Relaxed point defects in Sr4Sb2O (I4/mmm)

Each is one defect in a periodic cell, named by the atoms that it adds and removes. Nearby atoms may have rearranged, and its site needn't be the most stable one. Unless it was free, the lattice is the bulk crystal's, which may come from another functional.

One O vacancy (O7Sb16Sr32, charge +2), relaxed in r2SCAN+rVV10:
55
Lattice="-9.9139 0 0 0 -9.9139 0 -4.957 -4.957 17.2082" pbc="T T T"
Sr -4.954 -7.41 0.001
Sr -9.907 -7.288 0
Sr -7.406 -4.959 0
O -4.956 -4.96 -0.002
Sr -2.506 -4.962 0
Sr -4.957 -2.509 -0.001
Sr -2.627 -0.009 0.002
Sb -7.48 -7.486 2.348
Sb -2.424 -7.494 2.347
Sb -7.49 -2.427 2.346
Sb -2.434 -2.439 2.352
Sr -4.953 -4.961 2.922
Sr -4.955 -9.918 2.979
Sr -9.911 -4.96 2.979
Sr -9.912 -9.918 3.201
Sr -7.428 -7.428 5.747
Sr -2.489 -7.428 5.748
Sr -7.429 -2.489 5.749
Sr -2.488 -2.489 5.749
Sb -4.958 -9.914 6.239
Sb -9.914 -4.96 6.239
Sb -4.957 -4.957 6.199
Sb -9.914 -9.916 6.332
Sr -7.43 -9.916 8.621
Sr -2.483 -9.916 8.62
Sr -9.913 -7.433 8.62
O -7.434 -7.437 8.599
Sr -4.956 -7.442 8.592
O -2.477 -7.437 8.601
Sr -12.386 -4.959 8.59
Sr -7.439 -4.959 8.591
Sr -9.913 -2.485 8.62
O -7.434 -2.48 8.599
Sr -4.956 -2.475 8.59
O -2.477 -2.48 8.601
Sb -4.954 -4.957 10.87
Sb -9.912 -9.917 11.009
Sb -4.955 -9.914 10.968
Sb -9.913 -4.958 10.968
Sr -12.381 -12.386 11.454
Sr -7.44 -12.387 11.452
Sr -12.38 -7.447 11.453
Sr -7.441 -7.446 11.452
Sr -4.956 -4.961 14.001
Sr -4.957 -9.917 14.224
Sr -9.914 -4.96 14.224
Sr -9.917 -9.916 14.278
Sb -12.432 -12.439 14.854
Sb -7.38 -12.45 14.86
Sb -12.445 -7.384 14.861
Sb -7.39 -7.394 14.858
O -4.956 -9.916 17.203
Sr -4.961 -7.588 17.206
Sr -12.242 -4.956 17.205
O -9.913 -4.96 17.205

One O vacancy (O7Sb16Sr32, charge +1, atomic moments summing to 0.2 μB), relaxed in r2SCAN+rVV10:
55
Lattice="-9.9139 0 0 0 -9.9139 0 -4.957 -4.957 17.2082" pbc="T T T"
Sr -4.956 -7.419 0.001
Sr -0.001 -7.345 0
Sr -7.415 -4.96 0
O -4.956 -4.96 -0.001
Sr -2.497 -4.96 0
Sr -9.911 -2.576 -0.001
Sr -4.956 -2.502 0
Sr -7.341 -0.005 -0.001
Sr -2.571 -0.002 0.001
Sb -7.457 -7.462 2.359
Sb -2.451 -7.465 2.363
Sb -7.459 -2.458 2.361
Sb -2.454 -2.459 2.361
Sr -4.954 -9.918 2.947
Sr -9.91 -4.96 2.947
Sr -4.953 -4.961 2.912
Sr -9.911 -9.917 3.107
Sr -7.429 -7.429 5.729
Sr -2.488 -7.429 5.731
Sr -7.429 -2.488 5.731
Sr -2.487 -2.488 5.73
Sb -4.957 -9.915 6.235
Sb -9.914 -4.958 6.235
Sb -4.957 -4.958 6.215
Sb -9.913 -9.915 6.294
Sr -7.432 -9.916 8.611
Sr -2.48 -9.916 8.611
Sr -9.913 -7.435 8.611
O -7.435 -7.437 8.601
Sr -4.956 -7.439 8.597
O -2.477 -7.437 8.602
Sr -12.389 -4.959 8.597
Sr -7.437 -4.959 8.597
Sr -9.913 -2.483 8.611
O -7.435 -2.48 8.6
Sr -4.956 -2.478 8.597
O -2.478 -2.48 8.601
Sb -4.955 -4.961 10.909
Sb -9.913 -9.916 10.991
Sb -4.956 -9.915 10.971
Sb -9.912 -4.958 10.971
Sr -12.383 -12.389 11.473
Sr -7.438 -12.388 11.472
Sr -12.382 -7.445 11.471
Sr -7.439 -7.445 11.473
Sr -4.958 -4.959 14.097
Sr -9.916 -9.917 14.29
Sr -4.958 -9.917 14.256
Sr -9.915 -4.959 14.256
Sb -12.414 -12.417 14.845
Sb -7.411 -12.418 14.844
Sb -12.415 -7.415 14.843
Sb -7.412 -7.415 14.847
O -4.956 -9.917 17.204
O -9.913 -4.96 17.206

One Sb vacancy (O8Sb15Sr32, charge +3), relaxed in r2SCAN+rVV10:
55
Lattice="-9.9139 0 0 0 -9.9139 0 -4.957 -4.957 17.2082" pbc="T T T"
Sr -7.425 -9.916 0.013
Sr -0.005 -7.42 0.014
Sr -0.005 -2.493 0.014
Sr -2.498 -0.002 0.011
O -9.918 -9.914 0.138
Sr -4.963 -7.437 0.05
Sr -7.44 -4.958 0.054
Sr -2.483 -4.956 0.051
Sr -4.962 -2.479 0.052
O -4.962 -4.958 0.182
Sb -7.468 -7.467 2.413
Sb -2.455 -7.47 2.408
Sb -7.47 -2.452 2.407
Sb -2.46 -2.453 2.414
Sr -9.914 -9.916 2.68
Sr -4.959 -4.96 2.816
Sr -4.96 -9.915 2.911
Sr -9.915 -4.957 2.903
Sr -7.272 -7.268 5.698
Sr -2.651 -7.265 5.685
Sr -7.267 -2.651 5.681
Sr -2.647 -2.648 5.698
Sb -4.954 -9.915 6.219
Sb -9.91 -4.954 6.219
Sb -4.956 -4.957 6.229
O -7.473 -7.477 8.259
O -2.439 -7.475 8.268
O -7.47 -2.445 8.281
O -2.437 -2.44 8.266
Sr -7.32 -9.916 8.639
Sr -2.59 -9.915 8.639
Sr -4.956 -7.425 8.578
Sr -9.912 -7.323 8.638
Sr -7.421 -4.959 8.581
Sr -2.49 -4.959 8.579
Sr -9.911 -2.593 8.641
Sr -4.956 -2.494 8.582
Sb -9.914 -9.92 10.804
Sb -4.956 -9.916 10.985
Sb -9.914 -4.964 10.986
Sb -4.957 -4.963 10.964
Sr -12.407 -12.415 11.664
Sr -7.412 -12.42 11.663
Sr -12.412 -7.418 11.665
Sr -7.417 -7.423 11.666
Sr -9.922 -9.914 14.304
Sr -4.965 -4.956 14.347
Sr -4.964 -9.911 14.406
Sr -9.92 -4.956 14.412
Sb -12.388 -12.377 14.878
Sb -7.45 -12.374 14.878
Sb -12.384 -7.449 14.875
Sb -7.454 -7.445 14.875
O -4.962 -9.913 17.191
O -9.919 -4.957 17.165

One Sb vacancy (O8Sb15Sr32, charge -3), relaxed in r2SCAN+rVV10:
55
Lattice="-9.9139 0 0 0 -9.9139 0 -4.957 -4.957 17.2082" pbc="T T T"
Sr -2.449 -9.912 0.003
Sr -0.006 -7.471 0.007
Sr -4.962 -7.439 0.025
Sr -7.449 -4.957 0.035
Sr -2.48 -4.959 0.03
Sr -4.968 -2.467 0.034
Sr -0.005 -2.443 0.001
O -4.963 -4.954 0.266
Sb -7.49 -7.489 2.375
Sb -2.453 -7.479 2.381
Sb -7.496 -2.419 2.369
Sb -2.444 -2.424 2.379
Sr -4.958 -4.963 2.852
Sr -4.961 -9.908 3.013
Sr -9.921 -4.983 2.982
Sr -9.899 -9.911 3.73
Sr -7.385 -2.534 5.624
Sr -2.53 -7.387 5.698
Sr -7.341 -7.34 5.75
Sr -2.577 -2.579 5.717
Sb -4.947 -9.937 6.214
Sb -9.92 -4.912 6.2
Sb -4.956 -4.943 6.225
O -7.419 -7.427 8.415
Sr -12.367 -9.927 8.523
Sr -7.451 -9.92 8.518
Sr -9.901 -7.461 8.483
Sr -4.964 -12.383 8.639
Sr -4.95 -7.458 8.603
O -12.388 -7.442 8.63
Sr -12.373 -4.97 8.618
Sr -7.452 -4.954 8.619
Sr -9.91 -2.469 8.552
O -2.488 -2.497 8.616
O -7.432 -12.398 8.808
Sb -9.905 -9.897 10.917
Sb -4.949 -9.904 10.96
Sb -9.907 -4.995 10.962
Sb -4.954 -4.989 10.967
Sr -12.367 -12.388 11.432
Sr -7.458 -12.37 11.418
Sr -12.359 -7.465 11.435
Sr -7.447 -7.466 11.502
Sr -9.931 -9.906 14.185
Sr -4.964 -9.913 14.343
Sr -4.97 -4.944 14.301
Sr -9.919 -4.952 14.354
Sb -7.468 -12.354 14.808
Sb -12.371 -12.341 14.804
Sb -12.362 -7.477 14.811
Sb -7.484 -7.469 14.825
O -4.962 -4.955 16.754
O -9.919 -4.951 17.04
O -4.966 -9.916 17.112
Sr -12.432 -4.952 17.195

One Sb vacancy (O8Sb15Sr32, charge +1), loosely relaxed in r2SCAN+rVV10:
55
Lattice="-9.9139 0 0 0 -9.9139 0 -4.957 -4.957 17.2082" pbc="T T T"
Sr -7.441 -9.916 0.041
O -4.961 -9.917 0.021
Sr -2.481 -9.919 0.042
Sr -9.917 -7.441 0.04
Sr -4.962 -7.439 0.032
Sr -7.439 -4.964 0.034
Sr -2.48 -4.96 0.032
Sr -9.92 -2.481 0.044
Sr -4.958 -2.48 0.034
O -9.916 -4.962 0.054
O -4.96 -4.959 0.14
O -9.918 -9.918 0.229
Sb -7.444 -7.445 2.391
Sb -2.481 -7.447 2.393
Sb -7.442 -2.481 2.389
Sb -2.482 -2.476 2.405
Sr -4.959 -4.964 2.846
Sr -9.915 -9.917 2.887
Sr -4.956 -9.916 2.902
Sr -9.916 -4.963 2.893
Sr -7.38 -7.374 5.728
Sr -2.547 -7.366 5.698
Sr -7.372 -2.545 5.686
Sr -2.536 -2.533 5.724
Sb -4.959 -9.92 6.217
Sb -9.91 -4.945 6.223
Sb -4.958 -4.949 6.219
O -7.443 -7.445 8.33
O -2.469 -7.443 8.375
O -2.469 -2.47 8.387
Sr -9.917 -7.428 8.547
O -7.442 -2.473 8.455
Sr -7.433 -9.914 8.552
Sr -2.483 -9.91 8.551
Sr -4.956 -7.436 8.588
Sr -7.437 -4.957 8.594
Sr -2.477 -4.96 8.589
Sr -9.912 -2.481 8.556
Sr -4.958 -2.477 8.595
Sb -9.918 -9.902 10.912
Sb -4.957 -9.907 10.962
Sb -9.913 -4.965 10.966
Sb -4.96 -4.965 10.961
Sr -7.438 -12.39 11.54
Sr -12.388 -12.391 11.558
Sr -12.388 -7.437 11.571
Sr -7.436 -7.435 11.583
Sr -9.92 -9.922 14.301
Sr -4.963 -9.921 14.35
Sr -4.963 -4.957 14.277
Sr -9.918 -4.958 14.358
Sb -7.435 -12.399 14.845
Sb -12.399 -12.395 14.854
Sb -12.399 -7.436 14.862
Sb -7.432 -7.437 14.861

One Sb vacancy (O8Sb15Sr32, charge -1, atomic moments summing to 0.4 μB), relaxed in r2SCAN+rVV10:
55
Lattice="-9.9139 0 0 0 -9.9139 0 -4.957 -4.957 17.2082" pbc="T T T"
Sr -7.472 -9.916 0.014
Sr -2.451 -9.915 0.023
Sr -9.92 -7.473 0.027
Sr -4.963 -7.442 0.022
Sr -7.445 -4.962 0.028
Sr -2.479 -4.96 0.032
Sr -4.962 -2.475 0.027
Sr -9.918 -2.448 0.035
O -4.963 -4.958 0.228
Sb -7.465 -7.477 2.396
Sb -2.463 -7.471 2.381
Sb -7.466 -2.446 2.387
Sb -2.454 -2.442 2.405
Sr -4.961 -4.96 2.845
Sr -4.966 -9.917 2.992
Sr -9.916 -4.975 2.95
Sr -9.905 -9.903 3.684
Sr -7.363 -7.358 5.746
Sr -2.542 -7.366 5.72
Sr -2.553 -2.554 5.726
Sr -7.376 -2.54 5.727
Sb -4.938 -9.925 6.233
Sb -9.93 -4.931 6.218
Sb -4.95 -4.946 6.224
O -7.436 -7.435 8.374
Sr -7.445 -9.917 8.492
Sr -2.466 -9.911 8.517
Sr -9.915 -7.446 8.483
O -2.478 -7.435 8.5
Sr -9.908 -2.472 8.522
O -7.433 -2.483 8.505
Sr -4.96 -12.386 8.615
Sr -4.957 -7.446 8.592
Sr -12.382 -4.962 8.609
Sr -7.446 -4.959 8.594
O -2.48 -2.481 8.582
Sb -9.902 -9.899 10.897
Sb -4.967 -9.904 10.955
Sb -9.904 -4.973 10.956
Sb -4.968 -4.974 10.953
Sr -12.383 -12.388 11.457
Sr -7.446 -12.384 11.497
Sr -12.379 -7.445 11.496
Sr -7.446 -7.446 11.541
Sr -9.921 -9.918 14.217
Sr -4.959 -4.957 14.336
Sr -4.959 -9.917 14.356
Sr -9.92 -4.957 14.379
Sb -12.371 -12.359 14.82
Sb -7.464 -12.358 14.827
Sb -12.369 -7.477 14.828
Sb -7.465 -7.476 14.845
O -4.962 -4.961 16.805
O -9.919 -4.958 17.058
O -4.962 -9.919 17.164

One Sb vacancy (O8Sb15Sr32, charge +2, atomic moments summing to 0.2 μB), relaxed in r2SCAN+rVV10:
55
Lattice="-9.9139 0 0 0 -9.9139 0 -4.957 -4.957 17.2082" pbc="T T T"
Sr -7.433 -9.916 0.034
Sr -2.49 -9.917 0.034
Sr -9.918 -7.431 0.038
Sr -4.962 -7.439 0.045
Sr -7.441 -4.96 0.05
Sr -2.481 -4.959 0.049
O -0.004 -4.959 0.013
Sr -9.919 -2.488 0.037
Sr -4.961 -2.479 0.047
O -4.961 -4.958 0.144
O -9.918 -9.917 0.202
Sb -7.449 -7.454 2.406
Sb -2.473 -7.454 2.399
Sb -7.453 -2.463 2.402
Sb -2.472 -2.465 2.406
Sr -9.917 -9.917 2.765
Sr -4.958 -4.959 2.832
Sr -4.959 -9.915 2.911
Sr -9.916 -4.958 2.894
Sr -7.313 -7.31 5.714
Sr -2.609 -7.305 5.693
Sr -7.308 -2.609 5.693
Sr -2.603 -2.603 5.714
Sb -4.958 -9.915 6.214
Sb -9.912 -4.953 6.209
Sb -4.957 -4.957 6.222
O -7.458 -7.459 8.287
O -2.457 -7.456 8.294
O -7.454 -2.461 8.316
O -2.454 -2.455 8.289
Sr -7.376 -9.916 8.597
Sr -2.537 -9.912 8.597
Sr -9.915 -7.376 8.594
Sr -4.956 -7.431 8.583
Sr -7.429 -4.957 8.586
Sr -2.483 -4.959 8.583
Sr -9.911 -2.539 8.599
Sr -4.957 -2.485 8.587
Sb -9.914 -9.912 10.877
Sb -4.957 -9.915 10.969
Sb -9.915 -4.961 10.97
Sb -4.956 -4.959 10.962
Sr -12.396 -12.399 11.626
Sr -7.43 -12.4 11.622
Sr -12.397 -7.43 11.631
Sr -7.431 -7.433 11.63
Sr -9.918 -9.917 14.31
Sr -4.963 -4.959 14.3
Sr -4.962 -9.917 14.381
Sr -9.918 -4.959 14.394
Sb -12.398 -12.389 14.877
Sb -7.44 -12.389 14.875
Sb -12.396 -7.443 14.877
Sb -7.439 -7.443 14.878
O -9.918 -4.959 17.171

One Sb vacancy (O8Sb15Sr32, charge -2, atomic moments summing to 0.2 μB), relaxed in r2SCAN+rVV10:
55
Lattice="-9.9139 0 0 0 -9.9139 0 -4.957 -4.957 17.2082" pbc="T T T"
Sr -7.472 -9.91 0.019
Sr -2.452 -9.914 0.009
Sr -0.005 -7.47 0.013
Sr -4.961 -7.442 0.02
Sr -7.448 -4.958 0.017
Sr -2.48 -4.959 0.016
Sr -4.964 -2.47 0.024
Sr -0.008 -2.448 0.026
O -4.966 -4.954 0.197
Sb -7.466 -7.464 2.375
Sb -2.464 -7.456 2.356
Sb -7.479 -2.435 2.377
Sb -2.454 -2.444 2.373
Sr -4.967 -4.954 2.822
Sr -4.934 -9.909 3.005
Sr -9.918 -4.998 2.97
Sr -9.952 -9.854 3.683
Sr -2.558 -7.365 5.682
Sr -7.329 -7.33 5.74
Sr -2.599 -2.567 5.685
Sr -7.398 -2.506 5.659
Sb -9.922 -4.89 6.226
Sb -4.969 -4.927 6.22
Sb -4.987 -9.938 6.251
Sr -9.9 -7.479 8.45
Sr -12.348 -9.933 8.487
O -12.375 -7.456 8.549
O -7.424 -7.43 8.454
Sr -4.962 -12.389 8.642
Sr -7.438 -9.92 8.561
Sr -4.942 -7.461 8.598
Sr -12.368 -4.975 8.604
Sr -7.446 -4.956 8.62
Sr -9.911 -2.486 8.583
O -12.401 -12.406 8.679
O -7.428 -12.403 8.799
Sb -9.911 -9.894 10.933
Sb -4.934 -9.899 10.958
Sb -9.911 -5.011 10.956
Sb -4.943 -4.999 10.952
Sr -12.388 -12.384 11.431
Sr -7.439 -12.389 11.437
Sr -12.365 -7.463 11.454
Sr -7.449 -7.446 11.5
Sr -9.923 -9.915 14.206
Sr -4.96 -9.911 14.339
Sr -4.956 -4.961 14.316
Sr -9.924 -4.958 14.35
Sb -12.371 -12.364 14.814
Sb -7.466 -12.365 14.813
Sb -12.367 -7.473 14.823
Sb -7.468 -7.469 14.826
O -4.961 -4.959 16.788
O -4.962 -9.918 17.102
O -9.918 -4.957 17.056

One Sr vacancy (O8Sb16Sr31, charge -2), relaxed in r2SCAN+rVV10:
55
Lattice="-9.9139 0 0 0 -9.9139 0 -4.957 -4.957 17.2082" pbc="T T T"
Sr -7.529 -9.737 0.002
Sr -2.384 -9.736 0.002
Sr -4.956 -7.438 0.001
Sr -7.531 -5.141 0
Sr -2.382 -5.141 0.002
O -4.958 -4.977 0
O -9.913 -4.867 0.002
Sr -9.913 -2.481 0.001
Sr -4.956 -2.483 0.002
Sb -7.435 -2.477 2.356
Sb -2.473 -2.483 2.355
Sb -7.355 -7.443 2.453
Sb -2.555 -7.437 2.45
Sr -9.913 -9.765 2.706
Sr -9.91 -5.111 2.704
Sr -4.95 -9.935 2.836
Sr -4.957 -4.943 2.834
Sr -7.461 -2.478 5.639
Sr -2.456 -2.479 5.638
Sr -7.423 -7.437 5.705
Sr -2.495 -7.434 5.706
Sb -9.916 -9.911 6.201
Sb -4.957 -9.928 6.24
Sb -9.913 -4.958 6.202
Sb -4.956 -4.943 6.239
O -12.388 -12.394 8.631
O -7.439 -12.393 8.631
Sr -7.435 -9.915 8.605
Sr -2.478 -9.915 8.606
Sr -9.914 -7.436 8.604
O -7.431 -7.437 8.573
Sr -4.957 -7.437 8.622
O -2.483 -7.437 8.569
Sr -7.435 -4.958 8.605
Sr -2.478 -4.958 8.605
Sr -9.914 -2.479 8.589
Sr -4.957 -2.48 8.606
Sb -9.913 -9.901 10.969
Sb -4.954 -9.919 11.008
Sb -9.914 -4.974 10.969
Sb -4.957 -4.956 11.007
Sr -12.375 -12.397 11.497
Sr -7.448 -12.394 11.497
Sr -12.414 -7.437 11.564
Sr -7.41 -7.438 11.562
Sr -9.919 -9.899 14.367
Sr -9.912 -4.977 14.368
Sr -4.954 -10.067 14.495
Sr -4.959 -4.806 14.502
Sb -12.314 -12.396 14.757
Sb -7.513 -12.39 14.757
Sb -12.395 -7.437 14.854
Sb -7.433 -7.443 14.853
O -9.91 -14.857 17.203
O -4.956 -5.052 17.203

One Sr vacancy (O8Sb16Sr31, charge -1, atomic moments summing to 0.4 μB), loosely relaxed in r2SCAN+rVV10:
55
Lattice="-9.9139 0 0 0 -9.9139 0 -4.957 -4.957 17.2082" pbc="T T T"
Sr -7.531 -9.719 0.008
Sr -4.958 -7.436 0
Sr -7.528 -5.154 0.007
O -4.958 -4.975 0.018
O -9.913 -4.871 0.02
Sr -9.912 -2.479 -0.001
Sr -4.957 -2.478 -0.001
Sb -7.448 -2.468 2.311
Sb -2.473 -2.469 2.306
Sb -7.366 -7.441 2.458
Sb -2.555 -7.437 2.451
Sr -9.909 -9.736 2.707
Sr -9.903 -5.136 2.693
Sr -4.96 -9.909 2.838
Sr -4.965 -4.96 2.822
Sr -7.453 -2.487 5.563
Sr -2.447 -2.489 5.571
Sr -7.416 -7.439 5.74
Sr -2.494 -7.438 5.752
Sb -9.905 -9.964 6.185
Sb -4.952 -9.984 6.233
Sb -9.908 -4.913 6.183
Sb -4.954 -4.896 6.219
O -7.427 -7.439 8.361
O -2.48 -7.439 8.362
Sr -4.956 -12.397 8.632
Sr -7.435 -9.916 8.606
Sr -2.477 -9.917 8.603
Sr -9.912 -7.437 8.575
Sr -4.954 -7.437 8.592
Sr -7.435 -4.961 8.605
Sr -2.478 -4.961 8.603
Sr -9.914 -2.483 8.617
O -12.387 -12.396 8.849
O -7.44 -12.395 8.84
Sb -9.925 -9.855 10.977
Sb -4.96 -9.874 11.02
Sb -9.921 -5.016 10.987
Sb -4.96 -4.998 11.021
Sr -12.374 -12.395 11.46
Sr -7.455 -12.393 11.461
Sr -12.422 -7.432 11.64
Sr -7.416 -7.434 11.634
Sr -9.911 -9.921 14.367
Sr -9.906 -4.958 14.382
Sr -4.959 -10.094 14.501
Sr -4.965 -4.784 14.513
Sb -12.314 -12.394 14.75
Sb -7.503 -12.39 14.754
Sb -12.394 -7.447 14.9
Sb -7.424 -7.448 14.904
O -9.911 -14.853 17.184
Sr -7.34 -14.675 17.199
Sr -7.339 -10.112 17.199
O -4.957 -5.044 17.188

One interstitial O atom (O9Sb16Sr32, charge -2), relaxed in r2SCAN+rVV10:
57
Lattice="-9.9139 0 0 0 -9.9139 0 -4.957 -4.957 17.2082" pbc="T T T"
Sr -7.432 -4.957 0.092
Sb -2.475 -7.608 2.186
Sb -2.473 -2.308 2.186
Sb -7.432 -7.467 2.361
Sb -7.428 -2.448 2.359
Sr -9.937 -9.917 2.94
Sr -4.925 -9.913 2.938
Sr -10.347 -4.96 3.117
Sr -4.522 -4.954 3.115
O -2.479 -4.958 4.298
Sr -2.479 -7.001 5.48
Sr -2.485 -2.913 5.478
Sr -7.435 -7.408 5.657
Sr -7.438 -2.504 5.662
Sb -9.887 -9.91 6.238
Sb -4.991 -9.916 6.24
Sb -9.744 -4.954 6.412
Sb -5.128 -4.958 6.408
Sr -2.48 -9.915 8.502
Sr -9.92 -12.382 8.644
Sr -4.954 -12.384 8.641
Sr -7.436 -9.914 8.642
Sr -9.919 -7.447 8.642
Sr -4.953 -7.447 8.642
Sr -12.392 -4.957 8.729
Sr -7.436 -4.957 8.781
O -12.394 -12.395 8.869
O -7.437 -12.373 8.873
O -7.436 -7.455 8.874
O -12.393 -7.435 8.869
Sb -9.935 -9.914 10.991
Sb -4.937 -9.913 10.989
Sb -9.93 -4.956 11.035
Sb -4.943 -4.956 11.035
Sr -12.39 -12.353 11.479
Sr -7.435 -12.361 11.483
Sr -12.39 -7.474 11.479
Sr -7.435 -7.467 11.481
Sr -9.952 -9.915 14.33
Sr -4.915 -9.915 14.331
Sr -9.944 -4.957 14.325
Sr -4.923 -4.958 14.327
Sb -12.389 -12.372 14.815
Sb -7.435 -12.379 14.768
Sb -12.388 -7.456 14.814
Sb -7.433 -7.45 14.768
O -9.907 -9.914 16.943
O -4.954 -9.915 16.939
O -9.929 -4.957 16.936
O -4.934 -4.958 16.932
Sr -7.431 -4.957 17.023
Sr -7.43 -9.913 17.075
Sr -9.921 -12.388 17.162
Sr -4.945 -12.388 17.162
Sr -9.921 -7.44 17.162
Sr -4.942 -7.441 17.159
Sr -12.389 -4.956 17.161

One interstitial O atom (O9Sb16Sr32, charge -3, atomic moments summing to 0.2 μB), relaxed in r2SCAN+rVV10:
57
Lattice="-9.9139 0 0 0 -9.9139 0 -4.957 -4.957 17.2082" pbc="T T T"
Sr -7.433 -4.957 0.078
Sb -2.494 -7.617 2.171
Sb -2.45 -2.305 2.166
Sb -7.416 -7.469 2.333
Sb -7.448 -2.452 2.334
Sr -4.912 -9.975 2.983
Sr -9.95 -9.863 2.982
Sr -10.33 -4.996 3.142
Sr -4.54 -4.918 3.142
O -2.478 -4.958 4.3
Sr -2.444 -7.023 5.454
Sr -2.521 -2.892 5.452
Sr -7.49 -7.395 5.62
Sr -7.378 -2.513 5.615
Sb -9.886 -9.926 6.265
Sb -4.989 -9.893 6.267
Sb -5.134 -4.975 6.428
Sb -9.74 -4.932 6.429
Sr -2.478 -9.915 8.514
Sr -7.435 -9.913 8.636
Sr -9.911 -12.382 8.653
Sr -4.957 -12.388 8.653
Sr -9.915 -7.44 8.652
Sr -4.959 -7.443 8.651
Sr -12.392 -4.955 8.729
Sr -7.434 -4.956 8.787
O -12.396 -12.392 8.898
O -7.429 -12.369 8.938
O -7.443 -7.457 8.936
O -12.39 -7.435 8.899
Sb -9.932 -9.912 11.003
Sb -4.937 -9.912 11.002
Sb -9.938 -4.955 11.036
Sb -4.935 -4.957 11.043
Sr -12.389 -12.355 11.469
Sr -7.433 -12.361 11.486
Sr -12.394 -7.471 11.474
Sr -7.433 -7.465 11.486
Sr -9.951 -9.917 14.337
Sr -4.917 -9.912 14.336
Sr -9.946 -4.957 14.323
Sr -4.921 -4.958 14.32
Sb -12.392 -12.374 14.806
Sb -7.434 -12.372 14.76
Sb -12.39 -7.455 14.797
Sb -7.433 -7.46 14.76
O -9.91 -9.913 16.911
O -4.955 -9.919 16.906
O -9.932 -4.965 16.872
O -4.931 -4.952 16.868
Sr -7.433 -4.958 17.024
Sr -7.432 -9.915 17.081
Sr -9.919 -12.395 17.152
Sr -4.951 -12.393 17.152
Sr -9.916 -7.438 17.151
Sr -4.947 -7.434 17.151
Sr -12.388 -4.958 17.162

One interstitial Sb atom (O8Sb17Sr32, charge +1), loosely relaxed in r2SCAN+rVV10:
57
Lattice="-9.9139 0 0 0 -9.9139 0 -4.957 -4.957 17.2082" pbc="T T T"
Sr -2.592 -4.955 0.106
O -5.116 -4.957 0.176
Sb -7.591 -7.565 2.335
Sb -7.575 -2.355 2.336
Sb -2.448 -7.639 2.369
Sb -2.454 -2.248 2.369
Sr -5.753 -4.972 2.682
Sr -5.026 -9.91 2.978
Sr -9.872 -9.919 3.062
Sr -9.722 -4.975 3.059
Sb -2.928 -4.931 3.674
Sr -7.362 -7.475 5.799
Sr -2.304 -7.505 5.827
Sr -7.363 -2.443 5.795
Sr -2.291 -2.401 5.833
Sb -4.852 -4.956 6.137
Sb -4.847 -9.919 6.233
Sb -9.8 -9.913 6.298
Sb -9.702 -4.96 6.305
O -12.284 -7.437 8.438
O -7.316 -7.436 8.449
O -12.284 -2.478 8.445
O -7.317 -2.481 8.462
Sr -4.851 -12.379 8.578
Sr -12.289 -9.914 8.63
Sr -7.33 -9.916 8.62
Sr -4.851 -7.452 8.578
Sr -9.798 -7.427 8.623
Sr -12.276 -4.959 8.581
Sr -7.324 -4.959 8.629
Sr -9.796 -2.49 8.629
Sb -4.857 -4.963 10.935
Sb -9.826 -9.913 10.965
Sb -4.874 -9.914 10.982
Sb -9.826 -4.96 10.982
Sr -12.334 -12.4 11.548
Sr -7.358 -12.402 11.568
Sr -12.331 -7.433 11.553
Sr -7.361 -7.432 11.568
Sr -9.941 -9.911 14.231
Sr -5.09 -9.91 14.337
Sr -9.969 -4.954 14.337
Sr -4.989 -4.959 14.304
Sb -12.429 -12.368 14.799
Sb -7.537 -12.341 14.834
Sb -7.538 -7.476 14.835
Sb -12.432 -7.45 14.802
O -5.022 -4.957 16.818
Sr -12.53 -9.911 17.006
O -5.068 -9.912 16.985
O -9.982 -4.954 16.987
Sr -5.036 -12.403 17.129
Sr -5.036 -7.423 17.138
Sr -12.472 -4.955 17.104
Sr -7.494 -4.953 17.065
Sr -9.997 -12.405 17.191
Sr -9.995 -7.42 17.195

One interstitial Sb atom (O8Sb17Sr32, charge +3), relaxed in r2SCAN+rVV10:
57
Lattice="-9.9139 0 0 0 -9.9139 0 -4.957 -4.957 17.2082" pbc="T T T"
Sr -2.475 -4.96 0.047
O -9.885 -4.962 0.115
O -4.977 -4.956 0.127
O -9.934 -9.917 0.227
O -4.929 -9.914 0.242
Sb -7.432 -7.471 2.329
Sb -7.433 -2.445 2.33
Sb -2.469 -7.417 2.437
Sb -2.466 -2.514 2.437
Sr -9.552 -4.963 2.687
Sr -5.316 -4.948 2.691
Sr -9.829 -9.917 2.85
Sr -5.034 -9.917 2.849
Sb -2.479 -4.959 4.27
Sr -7.439 -7.512 5.694
Sr -7.438 -2.394 5.695
Sr -2.469 -7.792 5.857
Sr -2.487 -2.119 5.854
Sb -9.954 -4.953 6.105
Sb -4.935 -4.947 6.106
Sb -9.883 -9.915 6.212
Sb -4.992 -9.908 6.214
O -7.436 -7.405 8.289
O -7.438 -2.501 8.291
O -2.478 -7.457 8.429
O -2.483 -2.452 8.426
Sr -7.439 -9.911 8.55
Sr -2.481 -4.954 8.5
Sr -9.902 -12.373 8.559
Sr -4.974 -12.369 8.566
Sr -9.9 -7.453 8.561
Sr -4.971 -7.451 8.559
Sr -7.435 -4.954 8.555
Sr -12.392 -9.912 8.731
Sb -9.9 -4.955 10.883
Sb -4.973 -4.954 10.887
Sb -9.882 -9.912 10.953
Sb -4.991 -9.91 10.953
Sr -12.393 -12.42 11.513
Sr -12.391 -7.406 11.514
Sr -7.437 -12.388 11.575
Sr -7.433 -7.439 11.577
Sr -9.886 -9.914 14.235
Sr -4.982 -9.917 14.243
Sr -9.92 -4.956 14.177
Sr -4.951 -4.959 14.185
Sb -12.383 -12.425 14.799
Sb -12.39 -7.404 14.796
Sb -7.436 -12.407 14.872
Sb -7.435 -7.426 14.872
Sr -12.388 -9.915 17.02
Sr -14.846 -12.409 17.183
Sr -9.929 -12.405 17.197
Sr -14.848 -7.425 17.191
Sr -9.931 -7.423 17.193
Sr -12.389 -4.958 17.2
Sr -7.433 -4.957 17.195
